Hexagonal Ni3In2Ag from first principles

Ni3In2Ag was derived from Ni3In2Sn (P6/mmm; itself a constructed crystal) by replacing Sn by Ag.

How was it computed?
We optimised the atoms and lattice with plane-wave r2SCAN in our DFT code, keeping the symmetry. For comparison we relaxed it with PBEsol (our DFT code).

Computing times, on virtual CPUs of a shared AMD EPYC server
Method | k-points | One run
r2SCAN (our DFT code) | 9×9×9 | 40 s on 1 CPU
PBEsol (our DFT code) | 9×9×9 | 22 s on 1 CPU
r2SCAN+SOC (our DFT code) | 9×9×9 | 72 s on 4 CPUs
HSE06 (our DFT code) | 7×7×7 | 48 s on 4 CPUs
HISS (our DFT code) | 7×7×7 | 34 s on 4 CPUs
One run is the wall time to compute the 6-atom cell from scratch, at fixed geometry with those k-points, plus any analysis of its bands, orbitals and charges, which differs between methods.

The properties listed below are for a state with no moment on Ni. The plasma energy is the unscreened one, from the bands' slopes on the Fermi surface, which was sampled on a fine grid of its own, and not on the k-mesh. It is not the plasmon's energy, which is shifted by transitions between bands. Among metals that have been measured, Drude fits to optical data mostly come within 10% of such values for simple and noble metals. They are up to about 40% lower for transition metals and their compounds, and lower still for strongly correlated ones. The mean over directions is a root mean square, and can be far from the value in any one direction: here the values in the basal plane and along c differ by a factor of up to 1.6. The product ρλ of resistivity and mean free path follows from the Fermi surface alone, which was sampled on a fine grid of its own, and not on the k-mesh. It assumes one mean free path λ for all electrons, and gives neither ρ nor λ by itself. The smaller it is, the less resistivity a thin film's or wire's surfaces add. As a guide to real films it is rough: among metals that have been measured, fits to resistivity against thickness match it for some, and are larger for most, at times tenfold. The mean over directions is a harmonic one, and can be far from the value in any one direction: here the values in the basal plane and along c differ by a factor of up to 1.7.

Where are the atoms?
data_Ni3In2Ag
_symmetry_space_group_name_H-M 'P6/mmm'
_symmetry_Int_Tables_number 191
_cell_length_a 5.174
_cell_length_b 5.174
_cell_length_c 4.315
_cell_angle_alpha 90
_cell_angle_beta 90
_cell_angle_gamma 120
loop_
_atom_site_label
_atom_site_fract_x
_atom_site_fract_y
_atom_site_fract_z
Ni1 0 0.5 0
In1 0.3333 0.6667 0.5
Ag1 0 0 0

What is known of its stability?
At 0 K, PBEsol finds an imaginary vibration in a supercell of 162 atoms, which may only come from too few k-points, though PBEsol in the program VASP finds no imaginary vibration at the zone centre. In r2SCAN it is unstable against its elements.

What does the calculation predict?
Formation energy (eV/atom): r2SCAN gives 0.045, PBEsol gives 0.041
Volume per atom (Å³): r2SCAN gives 16.68, PBEsol gives 16.39
Drude plasma energy (mean over directions), in eV: r2SCAN gives 5.13, PBEsol gives 5.03
Resistivity times mean free path, ρλ (mean over directions), in 10⁻¹⁶ Ω m²: r2SCAN gives 9.7, PBEsol gives 9.5

It has no band gap in r2SCAN, and the states at the Fermi level are mainly Ni d. It has none in HSE06 or HISS either.